Relaxed structures from a DFT study of an O vacancy in amorphous In-Zn oxide (In:Zn = 2:1)

They can include metastable forms and reference structures, such as a clean host or a free molecule. Learned potentials proposed many of the starting structures, and made any amorphous part.

A periodic cell (In48O95Zn24, charge +2), relaxed in r2SCAN:
167
Lattice="13.0295 0 0 0 13.0295 0 0 0 13.0295" pbc="T T T"
In 7.192 11.351 0.081
O 0.469 11.825 0.089
In 9.005 6.221 0.19
O 13.006 2.462 0.336
O 11.096 5.275 0.253
In 2.144 2.263 0.594
O 6.701 6.25 0.572
O 0.452 6.728 0.582
Zn 1.773 5.275 0.767
O 10.156 7.912 0.839
O 3.269 6.528 1.016
In 12.426 10.315 1.006
In 12.415 0.481 1.097
O 4.267 2.089 1.11
O 8.16 9.761 1.102
Zn 2.177 11.929 1.094
O 5.379 10.227 1.19
In 6.493 8.324 1.307
Zn 4.875 0.213 1.365
In 8.265 1.173 1.393
In 1.799 8.236 1.435
In 11.569 3.681 1.458
In 6.894 4.389 1.612
O 10.556 1.88 1.705
O 6.778 12.604 1.748
O 1.466 0.669 1.818
In 11.74 6.82 1.778
O 2.134 3.847 2.044
O 11.522 11.862 2.043
O 8.857 5.093 2.056
O 2.232 10.274 2.235
O 12.773 8.779 2.293
O 7.081 2.465 2.462
Zn 9.293 8.924 2.551
Zn 4.063 3.21 2.679
O 5.244 4.733 2.942
O 12.078 5.012 2.942
O 4.081 12.458 2.909
In 3.873 6.448 2.995
In 4.371 10.348 2.998
O 7.776 7.787 3.071
O 5.056 8.162 3.075
O 8.986 0.252 3.199
O 1.978 7.31 3.39
Zn 2.595 0.45 3.517
O 10.56 7.595 3.458
In 7.557 11.676 3.535
Zn 10.532 11.793 3.642
In 10.576 1.646 3.835
Zn 1.378 3.23 3.805
In 9.026 6.132 3.904
O 9.249 10.419 4.004
O 3.107 2.273 4.091
O 12.555 2.477 4.065
Zn 1.603 10.757 4.062
In 7.331 1.81 4.407
In 12.215 8.5 4.398
O 6.145 10.402 4.353
O 9.115 2.823 4.665
In 6.483 8.26 4.71
O 1.363 12.574 4.705
O 11.293 0.015 4.935
O 3.487 10.541 4.909
O 3.734 5.831 4.993
In 12.069 4.568 5.062
In 5.555 4.935 5.137
O 7.239 6.134 5.156
O 6.967 12.957 5.184
Zn 0.045 0.882 5.329
In 1.722 6.401 5.284
O 0.744 9.544 5.294
O 12.673 6.678 5.381
O 5.929 2.932 5.475
O 1.23 4.335 5.504
Zn 4.201 1.919 5.631
O 10.132 5.392 5.552
Zn 5.175 11.701 5.628
Zn 9.285 9.727 5.963
O 11.106 9.092 6.124
O 4.088 0.126 6.275
O 7.79 8.51 6.377
In 3.029 9.201 6.35
Zn 2.311 12.457 6.448
In 9.515 3.363 6.62
O 1.24 1.541 6.732
O 11.556 3.277 6.738
O 4.975 8.348 6.679
Zn 10.698 12.576 6.757
In 11.336 7.063 7.093
O 2.308 7.392 7.085
O 9.409 1.107 7.192
In 12.909 10.186 7.223
O 9.211 11.288 7.218
In 2.084 3.486 7.305
O 5.614 5.441 7.28
In 7.677 6.298 7.333
In 7.623 12.811 7.257
O 2.025 10.688 7.404
O 12.518 12.244 7.399
O 3.997 2.717 7.476
Zn 6.439 9.454 7.45
O 5.942 11.36 7.48
O 8.001 4.19 7.64
In 6.043 3.385 7.814
O 6.416 1.328 7.982
O 12.641 5.64 8.032
In 4.175 6.734 8.068
O 9.571 6.69 8.099
Zn 4.406 0.783 8.176
O 12.674 8.356 8.207
In 0.666 0.709 8.578
Zn 1.068 6.782 8.59
In 12.276 3.76 8.655
O 2.73 5.222 8.652
O 2.645 13.019 8.841
Zn 10.226 0.972 8.918
O 11.948 1.724 9.242
O 1.22 3.042 9.242
O 7.106 9.636 9.265
Zn 2.196 10.954 9.296
In 9.054 10.773 9.392
O 7.747 12.485 9.504
O 7.041 6.555 9.603
In 5.753 11.42 9.677
O 4.229 7.858 9.833
O 0.352 10.53 9.814
O 6.146 3.27 9.919
O 10.634 12.249 9.86
O 10.091 9.122 10.004
In 6.995 1.391 10.143
In 9.288 7.047 10.097
O 5.107 0.393 10.175
In 12.283 8.72 10.274
O 9.124 1.924 10.352
O 3.685 10.972 10.434
In 2.697 4.148 10.491
O 0.967 7.259 10.506
In 6.307 8.311 10.682
O 0.89 0.45 10.817
O 11.683 3.951 10.751
Zn 9.772 3.628 10.895
In 3.144 0.174 10.985
In 6.679 4.907 11.026
O 11.222 7.026 10.982
Zn 2.671 8.027 10.976
In 12.482 11.849 11.15
In 12.686 2.128 11.267
O 8.797 5.159 11.345
In 9.541 0.06 11.488
O 4.476 4.886 11.556
O 6.072 10.585 11.568
O 3.119 2.29 11.667
In 12.66 5.793 11.731
O 8.236 7.837 11.79
O 8.888 11.131 11.798
O 1.315 4.53 12.01
O 11.704 9.956 12.127
O 11.447 0.515 12.193
In 9.664 9.291 12.316
Zn 4.869 2.98 12.434
In 4.165 10.216 12.445
O 7.813 0.568 12.502
O 5.25 8.181 12.47
O 2.418 9.059 12.596
O 6.679 3.53 12.724
Zn 4.691 6.378 12.749
O 3.659 12.372 12.924

A periodic cell (In48O95Zn24, charge +2), relaxed in HSE06:
167
Lattice="13.0295 0 0 0 13.0295 0 0 0 13.0295" pbc="T T T"
In 7.218 11.359 0.098
O 0.468 11.81 0.101
In 8.994 6.22 0.184
O 13.024 2.457 0.302
O 11.106 5.261 0.258
In 2.145 2.245 0.591
O 6.691 6.273 0.595
O 0.448 6.736 0.585
Zn 1.783 5.287 0.761
O 10.149 7.894 0.822
O 3.283 6.532 1.025
In 12.422 10.311 1.009
In 12.42 0.473 1.091
O 4.262 2.088 1.103
O 8.159 9.746 1.076
Zn 2.19 11.92 1.114
O 5.362 10.198 1.204
Zn 4.861 0.199 1.349
In 6.491 8.335 1.304
In 8.264 1.151 1.443
In 11.627 3.676 1.446
In 1.794 8.233 1.438
In 6.885 4.397 1.608
O 10.629 1.885 1.734
O 1.444 0.675 1.806
In 11.735 6.812 1.763
O 6.761 12.585 1.78
O 2.119 3.831 2.024
O 8.826 5.115 2.045
O 11.537 11.857 2.04
O 2.224 10.241 2.243
O 12.757 8.774 2.287
O 7.118 2.48 2.478
Zn 9.29 8.922 2.541
Zn 4.042 3.221 2.666
O 3.984 12.416 2.83
O 5.239 4.735 2.933
O 12.105 5.006 2.93
In 3.88 6.466 2.998
In 4.361 10.336 3.001
O 7.776 7.802 3.074
O 5.067 8.162 3.1
O 9.01 0.234 3.19
O 1.976 7.29 3.386
O 10.563 7.578 3.438
Zn 2.567 0.458 3.512
In 7.559 11.687 3.559
Zn 10.533 11.798 3.628
In 10.596 1.64 3.838
Zn 1.376 3.245 3.813
In 9.015 6.141 3.884
O 9.24 10.427 3.999
O 3.1 2.272 4.083
O 12.553 2.491 4.11
Zn 1.607 10.742 4.07
In 7.322 1.832 4.424
In 12.203 8.467 4.395
O 6.138 10.418 4.352
O 9.125 2.763 4.688
In 6.503 8.281 4.701
O 1.363 12.566 4.713
O 11.29 0.013 4.938
O 3.488 10.51 4.915
O 3.732 5.825 4.974
In 12.062 4.575 5.058
In 5.555 4.959 5.125
O 7.232 6.153 5.147
O 6.989 12.978 5.183
Zn 0.048 0.874 5.337
In 1.723 6.396 5.278
O 0.699 9.546 5.278
O 12.669 6.666 5.402
O 5.915 2.958 5.455
O 1.234 4.343 5.525
O 10.111 5.348 5.488
Zn 4.197 1.922 5.623
Zn 5.176 11.685 5.652
Zn 9.283 9.725 5.969
O 11.093 9.058 6.112
O 4.089 0.124 6.264
O 7.768 8.519 6.377
In 3.047 9.2 6.379
Zn 2.31 12.457 6.453
In 9.524 3.372 6.606
O 4.958 8.356 6.725
O 1.235 1.533 6.753
O 11.548 3.336 6.771
Zn 10.695 12.578 6.762
In 11.351 7.086 7.125
O 2.307 7.388 7.067
O 9.42 1.098 7.219
In 12.912 10.185 7.186
O 9.206 11.28 7.236
In 2.085 3.476 7.312
O 5.613 5.451 7.269
In 7.678 6.289 7.319
In 7.636 12.805 7.254
O 2.02 10.675 7.402
O 12.515 12.223 7.413
O 3.997 2.721 7.462
Zn 6.434 9.457 7.473
O 5.955 11.371 7.494
O 7.991 4.19 7.587
In 6.037 3.397 7.785
O 6.434 1.343 7.937
O 12.61 5.672 8.092
In 4.168 6.727 8.07
O 9.563 6.699 8.083
Zn 4.401 0.785 8.16
O 12.67 8.397 8.207
In 0.655 0.701 8.583
O 2.74 5.215 8.65
Zn 1.068 6.797 8.591
In 12.286 3.776 8.674
O 2.63 13.02 8.844
Zn 10.226 0.977 8.95
O 11.957 1.731 9.236
O 1.221 3.066 9.233
O 7.081 9.648 9.299
Zn 2.186 10.961 9.299
In 9.055 10.778 9.414
O 7.743 12.489 9.498
O 7.054 6.537 9.6
In 5.757 11.428 9.697
O 4.231 7.83 9.832
O 6.182 3.278 9.88
O 0.365 10.525 9.87
O 10.63 12.25 9.881
O 10.088 9.12 9.995
O 5.106 0.413 10.135
In 7.002 1.397 10.052
In 9.301 7.04 10.087
In 12.282 8.731 10.273
O 9.108 1.908 10.385
O 3.7 10.975 10.419
In 2.688 4.165 10.492
O 0.962 7.29 10.499
In 6.308 8.277 10.661
O 0.881 0.445 10.809
O 11.685 3.93 10.759
Zn 9.775 3.617 10.924
In 3.152 0.178 10.971
In 6.683 4.893 11.012
O 11.233 7.024 10.958
Zn 2.672 8.034 10.982
In 12.49 11.841 11.173
In 12.67 2.102 11.26
O 8.791 5.152 11.353
In 9.548 0.043 11.507
O 4.483 4.894 11.54
O 6.064 10.666 11.604
O 3.098 2.296 11.665
In 12.658 5.806 11.732
O 8.252 7.819 11.767
O 8.89 11.114 11.781
O 1.322 4.587 11.991
O 11.689 9.953 12.144
O 11.451 0.504 12.198
In 9.658 9.278 12.304
Zn 4.85 3.001 12.438
O 5.279 8.193 12.441
In 4.181 10.225 12.441
O 7.882 0.522 12.588
O 2.457 9.051 12.615
O 6.66 3.56 12.727
Zn 4.713 6.385 12.761
O 3.641 12.375 12.896

A periodic cell (In48O95Zn24, charge +2), relaxed in r2SCAN:
167
Lattice="13.0295 0 0 0 13.0295 0 0 0 13.0295" pbc="T T T"
In 7.168 11.325 0.072
O 0.444 11.8 0.079
O 11.071 5.25 0.244
In 8.981 6.195 0.18
O 12.981 2.437 0.326
In 2.12 2.237 0.585
O 6.676 6.225 0.562
O 0.427 6.702 0.572
Zn 1.748 5.25 0.758
O 10.132 7.886 0.829
O 3.245 6.503 1.006
In 12.401 10.289 0.996
In 12.391 0.456 1.087
O 4.243 2.063 1.1
O 8.135 9.736 1.092
Zn 2.152 11.904 1.085
O 5.354 10.201 1.18
In 6.469 8.299 1.297
Zn 4.851 0.188 1.355
In 8.241 1.147 1.384
In 11.545 3.655 1.448
In 1.774 8.211 1.425
In 6.869 4.364 1.603
O 10.532 1.855 1.696
O 6.753 12.578 1.738
O 1.442 0.644 1.808
In 11.716 6.795 1.768
O 2.109 3.821 2.035
O 8.832 5.067 2.047
O 11.497 11.837 2.034
O 2.207 10.249 2.226
O 12.748 8.754 2.284
O 7.057 2.44 2.453
Zn 9.268 8.898 2.542
Zn 4.039 3.184 2.669
O 5.219 4.708 2.933
O 12.053 4.986 2.932
O 4.056 12.433 2.899
In 3.848 6.423 2.986
In 4.347 10.322 2.988
O 7.751 7.761 3.062
O 5.032 8.137 3.065
O 8.961 0.226 3.189
O 1.953 7.284 3.38
O 10.535 7.569 3.448
Zn 2.571 0.425 3.507
In 7.532 11.65 3.526
Zn 10.507 11.768 3.632
In 10.552 1.621 3.826
Zn 1.354 3.204 3.796
In 9.001 6.107 3.895
O 9.224 10.394 3.995
O 3.083 2.248 4.082
O 12.53 2.451 4.056
Zn 1.578 10.731 4.053
O 6.12 10.376 4.343
In 7.307 1.785 4.398
In 12.19 8.474 4.389
O 9.091 2.797 4.655
In 6.458 8.235 4.7
O 1.338 12.549 4.695
O 3.463 10.516 4.9
O 11.268 13.019 4.925
O 3.709 5.806 4.984
In 12.044 4.543 5.052
In 5.53 4.909 5.127
O 7.215 6.109 5.146
O 6.942 12.932 5.174
Zn 0.021 0.856 5.32
In 1.697 6.376 5.275
O 0.719 9.518 5.284
O 12.648 6.652 5.371
O 5.905 2.906 5.466
O 1.206 4.31 5.494
O 10.107 5.366 5.543
Zn 4.177 1.893 5.622
Zn 5.15 11.675 5.618
Zn 9.26 9.702 5.954
O 11.081 9.067 6.114
O 4.064 0.1 6.265
In 3.005 9.175 6.341
O 7.765 8.484 6.367
Zn 2.286 12.432 6.439
In 9.49 3.337 6.61
O 1.215 1.515 6.722
O 11.531 3.251 6.729
O 4.95 8.322 6.67
Zn 10.673 12.551 6.747
In 11.312 7.037 7.083
O 2.283 7.367 7.076
O 9.384 1.081 7.183
In 12.884 10.16 7.214
O 9.186 11.263 7.208
In 7.598 12.785 7.247
In 2.06 3.46 7.296
O 5.589 5.416 7.27
In 7.653 6.272 7.324
Zn 6.414 9.428 7.44
O 2 10.662 7.394
O 12.493 12.218 7.389
O 3.972 2.692 7.466
O 5.917 11.335 7.47
O 7.976 4.165 7.631
In 6.018 3.359 7.804
O 6.392 1.303 7.972
O 12.616 5.615 8.022
In 4.15 6.709 8.059
O 9.546 6.665 8.089
Zn 4.381 0.757 8.166
O 12.65 8.331 8.197
In 0.642 0.684 8.569
In 12.252 3.735 8.646
O 2.705 5.197 8.642
Zn 1.044 6.757 8.581
O 2.62 12.993 8.831
Zn 10.201 0.947 8.908
O 11.924 1.698 9.232
O 1.196 3.017 9.233
O 7.081 9.61 9.255
Zn 2.172 10.929 9.286
In 9.03 10.747 9.383
O 7.722 12.459 9.495
O 7.017 6.529 9.594
In 5.728 11.394 9.668
O 4.205 7.833 9.824
O 0.328 10.504 9.805
O 6.122 3.245 9.909
O 10.609 12.224 9.851
O 10.066 9.096 9.994
In 6.971 1.365 10.134
In 9.263 7.022 10.087
O 5.082 0.367 10.165
O 9.1 1.899 10.342
In 12.259 8.695 10.264
O 3.66 10.946 10.425
In 2.672 4.122 10.482
O 0.942 7.234 10.496
O 11.659 3.926 10.741
In 6.283 8.286 10.672
O 0.865 0.424 10.808
Zn 9.748 3.603 10.885
In 3.119 0.148 10.976
In 6.654 4.881 11.016
O 11.197 7.001 10.972
Zn 2.647 8.002 10.966
In 12.457 11.823 11.141
In 12.661 2.102 11.258
O 8.772 5.134 11.336
In 9.517 0.034 11.479
O 4.451 4.86 11.546
O 6.048 10.559 11.559
O 3.094 2.264 11.657
In 12.635 5.767 11.722
O 8.212 7.811 11.781
O 8.864 11.105 11.788
O 1.29 4.505 12
O 11.68 9.931 12.118
O 11.423 0.49 12.184
In 9.64 9.266 12.307
Zn 4.845 2.954 12.424
In 4.141 10.191 12.435
O 7.788 0.543 12.492
O 5.225 8.155 12.46
O 2.393 9.033 12.586
O 6.654 3.504 12.714
Zn 4.667 6.353 12.74
O 3.634 12.346 12.914

A periodic cell (In48O95Zn24, charge +2), relaxed in HSE06:
167
Lattice="13.0295 0 0 0 13.0295 0 0 0 13.0295" pbc="T T T"
In 7.193 11.331 0.085
O 0.425 11.777 0.085
O 11.084 5.235 0.249
In 8.972 6.195 0.175
O 13.001 2.425 0.296
In 2.121 2.213 0.585
O 6.666 6.247 0.585
O 0.425 6.712 0.577
Zn 1.759 5.261 0.752
O 10.129 7.87 0.81
O 3.257 6.508 1.016
In 12.371 10.28 0.993
In 12.39 0.444 1.079
O 4.238 2.057 1.096
O 8.134 9.716 1.061
Zn 2.141 11.879 1.077
O 5.34 10.175 1.194
In 6.467 8.309 1.295
Zn 4.835 0.168 1.353
In 8.24 1.125 1.428
In 11.606 3.65 1.437
In 1.769 8.213 1.43
In 6.861 4.372 1.6
O 10.605 1.858 1.724
O 1.426 0.632 1.792
In 11.712 6.786 1.754
O 6.747 12.556 1.764
O 2.093 3.803 2.013
O 8.803 5.093 2.036
O 11.495 11.831 2.022
O 2.213 10.23 2.234
O 12.737 8.755 2.276
O 7.096 2.455 2.466
Zn 9.265 8.899 2.53
Zn 4.018 3.195 2.657
O 5.214 4.71 2.924
O 12.078 4.98 2.921
O 4.027 12.41 2.883
In 3.857 6.444 2.988
In 4.344 10.318 2.994
O 7.755 7.775 3.065
O 5.046 8.137 3.089
O 8.982 0.218 3.186
O 1.955 7.273 3.378
O 10.541 7.556 3.425
Zn 2.557 0.422 3.495
In 7.533 11.665 3.55
Zn 10.506 11.777 3.62
In 10.57 1.619 3.83
Zn 1.354 3.218 3.805
In 8.994 6.117 3.876
O 9.214 10.403 3.987
O 3.074 2.244 4.072
O 12.53 2.466 4.098
Zn 1.586 10.715 4.063
O 6.12 10.39 4.347
In 7.301 1.807 4.412
In 12.178 8.445 4.386
O 9.101 2.747 4.676
In 6.481 8.255 4.691
O 1.343 12.542 4.699
O 3.464 10.48 4.907
O 11.267 13.019 4.926
In 12.041 4.551 5.049
O 3.708 5.8 4.963
In 5.53 4.932 5.116
O 7.208 6.126 5.138
O 6.964 12.955 5.176
Zn 0.027 0.848 5.324
In 1.7 6.374 5.268
O 0.671 9.526 5.269
O 5.893 2.932 5.444
O 12.648 6.643 5.388
O 1.212 4.319 5.515
O 10.092 5.332 5.483
Zn 4.173 1.895 5.612
Zn 5.151 11.669 5.634
Zn 9.257 9.701 5.958
O 11.065 9.03 6.102
O 4.064 0.1 6.261
O 7.745 8.493 6.368
In 3.027 9.175 6.376
Zn 2.285 12.431 6.441
In 9.5 3.347 6.597
O 1.211 1.508 6.742
O 4.935 8.327 6.721
O 11.524 3.309 6.76
Zn 10.671 12.554 6.751
In 11.323 7.057 7.11
O 2.283 7.363 7.059
O 9.395 1.074 7.206
In 12.888 10.16 7.18
O 9.181 11.256 7.224
In 7.61 12.78 7.245
In 2.062 3.451 7.303
O 5.588 5.425 7.26
In 7.652 6.263 7.309
O 1.997 10.651 7.393
O 12.491 12.198 7.402
O 3.974 2.696 7.451
Zn 6.41 9.434 7.461
O 5.928 11.347 7.483
O 7.967 4.164 7.578
In 6.013 3.37 7.776
O 6.408 1.317 7.932
O 12.587 5.643 8.075
In 4.143 6.7 8.064
O 9.537 6.669 8.074
Zn 4.375 0.761 8.154
O 12.642 8.368 8.195
In 0.632 0.676 8.573
O 2.715 5.189 8.643
Zn 1.041 6.771 8.58
In 12.263 3.75 8.663
O 2.605 12.995 8.839
Zn 10.201 0.953 8.937
O 11.934 1.705 9.225
O 1.198 3.039 9.223
O 7.055 9.621 9.288
Zn 2.16 10.938 9.291
In 9.028 10.752 9.4
O 7.717 12.463 9.488
O 7.026 6.511 9.591
In 5.731 11.402 9.686
O 4.203 7.806 9.825
O 6.157 3.253 9.872
O 0.335 10.499 9.852
O 10.603 12.224 9.869
In 6.976 1.371 10.048
O 10.057 9.092 9.983
O 5.082 0.386 10.131
In 9.273 7.013 10.077
In 12.253 8.703 10.26
O 9.084 1.884 10.37
O 3.671 10.954 10.416
In 2.662 4.138 10.485
O 0.935 7.264 10.489
O 11.662 3.903 10.749
In 6.28 8.252 10.651
O 0.855 0.416 10.801
Zn 9.752 3.592 10.912
O 11.206 6.995 10.946
In 3.127 0.151 10.966
In 6.657 4.867 11.004
Zn 2.643 8.009 10.976
In 12.458 11.815 11.155
In 12.646 2.074 11.251
O 8.767 5.125 11.345
In 9.52 0.02 11.493
O 4.457 4.867 11.533
O 6.04 10.634 11.591
O 3.073 2.268 11.658
In 12.633 5.781 11.723
O 8.224 7.79 11.757
O 8.865 11.091 11.773
O 1.296 4.561 11.982
O 11.657 9.923 12.124
O 11.423 0.48 12.186
In 9.627 9.251 12.29
Zn 4.825 2.973 12.431
O 5.252 8.166 12.434
In 4.159 10.197 12.433
O 7.852 0.505 12.569
O 2.43 9.03 12.607
O 6.633 3.535 12.719
Zn 4.688 6.358 12.753
O 3.614 12.346 12.899

A periodic cell (In48O95Zn24), relaxed in r2SCAN:
167
Lattice="13.0295 0 0 0 13.0295 0 0 0 13.0295" pbc="T T T"
In 7.068 11.348 0.006
O 0.268 2.258 0.13
In 8.972 6.321 0.148
O 0.486 11.808 0.059
O 9.44 2.592 0.314
O 10.954 5.388 0.262
O 6.82 6.304 0.595
O 0.409 6.693 0.562
Zn 1.723 5.239 0.74
In 2.216 2.241 0.811
O 10.062 8.061 0.849
O 3.231 6.557 0.953
In 12.415 10.337 1.009
In 12.472 0.536 1.132
In 7.806 1.454 1.055
O 4.293 1.909 1.146
Zn 2.106 11.886 1.106
O 5.221 10.211 1.194
In 1.744 8.215 1.44
In 6.459 8.373 1.386
Zn 4.767 0 1.464
In 10.759 3.724 1.548
O 7.943 10.046 1.496
In 6.957 4.484 1.625
O 6.698 12.669 1.621
In 11.693 6.814 1.737
O 1.564 0.572 1.956
O 2.303 3.977 2.057
O 8.936 5.013 2.148
O 11.604 11.842 2.126
O 12.735 8.719 2.246
O 11.539 1.981 2.345
O 2.175 10.281 2.261
O 6.707 2.539 2.511
Zn 9.285 8.956 2.571
Zn 4.696 2.89 2.745
O 5.341 4.803 2.935
O 11.874 4.988 2.862
In 3.868 6.355 2.902
O 8.732 0.593 2.991
O 7.796 7.739 3.072
O 5.057 8.083 3.09
In 4.281 10.212 3.05
O 4.224 12.417 3.242
In 7.785 11.621 3.264
O 2.048 7.328 3.392
O 10.51 7.54 3.433
Zn 2.621 0.483 3.628
In 10.418 1.53 3.984
O 3.371 2.275 4.04
Zn 2.259 3.855 3.985
In 9.063 6.09 3.994
O 9.482 10.461 3.998
Zn 11.283 11.405 3.957
Zn 1.526 10.847 4.14
O 6.196 10.437 4.22
In 7.328 1.768 4.354
In 12.075 8.506 4.369
O 8.986 2.903 4.724
In 6.522 8.273 4.704
O 3.59 5.442 4.813
In 12.194 4.646 4.878
O 3.26 10.251 4.871
O 12.84 10.345 4.868
O 1.393 12.72 4.882
O 11.28 12.991 5.022
In 5.581 4.914 5.135
Zn 5.218 12.015 5.08
O 7.284 6.104 5.196
O 7.086 12.87 5.159
O 12.786 6.803 5.336
O 11.697 2.668 5.354
In 1.84 6.577 5.351
Zn 12.969 0.96 5.526
O 5.896 2.889 5.46
O 1.234 4.455 5.498
O 10.315 5.42 5.63
Zn 4.142 1.942 5.756
Zn 9.306 9.773 5.917
O 4.155 0.069 6.234
O 11.027 8.93 6.224
O 7.856 8.55 6.322
Zn 2.369 12.348 6.544
In 9.735 3.339 6.635
O 5.155 8.04 6.551
In 3.546 9.417 6.72
O 1.102 1.784 6.824
Zn 10.704 12.575 6.851
In 11.349 6.927 7.067
O 2.448 7.501 7.126
O 9.488 1.105 7.245
In 12.762 10.156 7.188
O 9.184 11.289 7.212
In 7.727 12.914 7.192
O 5.565 5.341 7.275
O 1.853 10.495 7.308
In 7.667 6.166 7.366
O 3.883 2.729 7.544
In 1.87 3.605 7.501
O 7.967 4.088 7.483
Zn 6.494 9.306 7.459
O 12.5 12.247 7.46
O 5.079 10.673 7.613
In 6.039 3.293 7.79
O 6.347 1.238 7.939
O 12.748 5.367 7.902
O 9.573 6.585 8.122
In 4.195 6.653 8.113
Zn 4.307 0.774 8.172
O 12.697 8.233 8.152
In 0.642 0.743 8.569
Zn 1.055 6.697 8.562
O 2.544 12.857 8.555
O 2.684 5.248 8.728
In 11.503 3.885 8.751
Zn 10.231 1.043 9.051
Zn 2.028 10.949 9.216
O 11.982 1.798 9.268
O 7.125 9.554 9.253
O 7.479 12.302 9.282
In 8.978 10.787 9.383
O 1.36 2.929 9.502
O 7.013 6.489 9.598
In 5.506 11.274 9.588
O 0.188 10.536 9.728
O 4.219 7.845 9.847
O 6.122 3.138 9.919
O 10.479 12.275 9.918
O 10.079 9.133 9.951
O 4.935 0.293 10.074
In 9.251 6.983 10.091
In 6.915 1.206 10.161
In 12.281 8.692 10.213
O 9.029 1.843 10.406
O 0.909 7.243 10.468
O 3.441 10.965 10.486
In 2.79 4.091 10.562
O 0.935 0.341 10.721
In 6.302 8.28 10.691
O 11.59 3.949 10.895
Zn 2.603 7.99 10.941
In 3.065 0.116 11.049
In 6.712 4.766 11.002
O 11.177 7.046 10.987
In 0.008 2.333 11.138
In 12.43 11.878 11.154
O 8.754 5.122 11.38
Zn 9.7 3.382 11.528
O 5.947 10.519 11.5
O 4.567 4.867 11.56
In 9.507 0.117 11.66
O 3.179 2.24 11.745
In 12.589 5.754 11.746
O 8.236 7.901 11.758
O 8.849 11.115 11.892
O 1.319 4.589 11.959
O 11.773 9.921 12.102
O 7.458 0.433 12.207
In 9.772 9.293 12.163
O 11.421 0.371 12.289
In 4.064 10.163 12.444
Zn 4.881 2.841 12.483
O 5.284 8.156 12.512
O 2.352 8.988 12.58
Zn 4.639 6.393 12.691
O 6.655 3.415 12.835
O 3.633 12.293 12.98

A periodic cell (In48O95Zn24), relaxed in HSE06:
167
Lattice="13.0295 0 0 0 13.0295 0 0 0 13.0295" pbc="T T T"
In 7.066 11.321 0.026
O 0.298 2.191 0.086
In 9.002 6.357 0.075
O 0.483 11.787 0.076
O 9.355 2.68 0.348
O 10.913 5.394 0.268
O 0.382 6.696 0.543
O 6.995 6.369 0.697
In 2.219 2.214 0.818
Zn 1.658 5.217 0.759
O 10.066 8.083 0.827
O 3.191 6.525 0.966
In 12.385 10.336 1.008
In 12.463 0.53 1.125
In 7.881 1.389 1.12
O 4.298 1.904 1.146
Zn 2.098 11.874 1.121
O 5.215 10.171 1.196
In 1.736 8.202 1.444
In 6.481 8.352 1.412
O 7.922 10.026 1.512
Zn 4.783 13.027 1.462
In 10.7 3.758 1.598
In 7.015 4.498 1.625
O 6.715 12.636 1.637
In 11.679 6.818 1.72
O 1.558 0.567 1.963
O 2.258 3.941 2.046
O 11.636 11.838 2.146
O 12.744 8.72 2.227
O 11.459 1.965 2.275
O 8.954 4.944 2.293
O 2.197 10.259 2.264
O 6.75 2.529 2.493
Zn 9.287 8.954 2.57
Zn 4.734 2.894 2.732
O 11.924 4.998 2.831
O 5.374 4.807 2.919
In 3.896 6.357 2.887
O 8.75 0.573 3.008
In 4.288 10.202 3.049
O 5.079 8.072 3.099
O 7.817 7.767 3.156
O 4.224 12.402 3.231
In 7.787 11.605 3.28
O 2.075 7.316 3.384
O 10.529 7.537 3.409
Zn 2.636 0.488 3.622
In 10.459 1.52 3.988
O 3.401 2.276 4.032
Zn 2.276 3.846 3.981
In 9.055 6.132 4.028
O 9.484 10.476 3.993
Zn 11.29 11.409 3.969
Zn 1.545 10.837 4.145
O 6.193 10.446 4.216
In 7.356 1.775 4.352
In 12.088 8.48 4.353
In 6.514 8.291 4.731
O 9.035 2.813 4.814
O 3.609 5.436 4.778
In 12.205 4.656 4.85
O 3.279 10.235 4.873
O 12.855 10.311 4.861
O 1.413 12.721 4.882
O 11.303 12.99 5.038
In 5.589 4.917 5.132
Zn 5.225 12.032 5.053
O 11.823 2.655 5.213
O 7.274 6.114 5.237
O 7.095 12.891 5.17
In 1.857 6.561 5.331
O 12.809 6.798 5.324
O 5.923 2.901 5.436
Zn 13.018 1.014 5.468
O 1.257 4.457 5.511
O 10.336 5.423 5.611
Zn 4.196 1.927 5.738
Zn 9.302 9.776 5.915
O 4.171 0.064 6.233
O 11.018 8.905 6.177
O 7.824 8.603 6.328
Zn 2.382 12.346 6.546
O 5.142 8.042 6.567
In 9.712 3.349 6.701
In 3.543 9.415 6.723
O 1.088 1.774 6.865
Zn 10.713 12.576 6.858
In 11.326 6.929 7.048
O 2.444 7.495 7.097
In 12.776 10.139 7.135
O 9.172 11.296 7.213
In 7.743 12.936 7.201
O 9.503 1.093 7.288
O 5.528 5.328 7.276
O 1.854 10.483 7.308
In 7.624 6.151 7.389
O 3.902 2.715 7.525
In 1.913 3.568 7.493
O 7.931 4.092 7.487
Zn 6.47 9.317 7.486
O 12.482 12.184 7.509
O 5.037 10.655 7.669
In 6.027 3.289 7.804
O 6.356 1.243 7.947
O 12.67 5.421 7.931
O 9.53 6.621 8.089
In 4.171 6.651 8.112
O 12.665 8.271 8.132
Zn 4.309 0.762 8.173
Zn 1.028 6.705 8.531
O 2.533 12.857 8.544
In 0.618 0.698 8.57
In 11.515 3.868 8.735
O 2.662 5.242 8.691
Zn 10.245 1.047 9.09
Zn 2.027 10.966 9.216
O 12.007 1.792 9.294
O 7.115 9.568 9.277
O 7.47 12.304 9.288
In 8.973 10.791 9.358
O 1.378 2.955 9.497
O 6.983 6.497 9.582
In 5.5 11.276 9.616
O 4.2 7.847 9.835
O 0.227 10.529 9.814
O 6.143 3.133 9.925
O 10.083 9.153 9.929
O 10.464 12.262 9.929
O 4.932 0.294 10.084
In 9.258 6.991 10.055
In 6.917 1.203 10.168
In 12.268 8.712 10.191
O 9.024 1.823 10.437
O 0.884 7.262 10.435
O 3.437 10.98 10.507
In 2.762 4.124 10.556
O 0.946 0.342 10.719
In 6.302 8.276 10.688
O 11.589 3.956 10.874
Zn 2.56 8.041 10.895
In 6.686 4.79 10.978
O 11.166 7.067 10.979
In 3.067 0.117 11.068
In 0.057 2.377 11.115
In 12.444 11.88 11.185
O 8.742 5.138 11.327
O 4.514 4.946 11.449
Zn 9.675 3.39 11.535
O 5.933 10.52 11.522
In 9.484 0.07 11.649
In 12.562 5.768 11.728
O 8.259 7.907 11.696
O 3.171 2.256 11.752
O 1.276 4.595 11.944
O 8.823 11.095 11.911
In 9.777 9.296 12.129
O 11.758 9.923 12.113
O 7.469 0.441 12.249
O 11.367 0.281 12.341
Zn 4.863 2.857 12.49
O 5.328 8.109 12.512
In 4.066 10.166 12.457
Zn 4.459 6.451 12.586
O 2.402 8.948 12.595
O 6.564 3.588 12.812
O 3.627 12.287 12.991
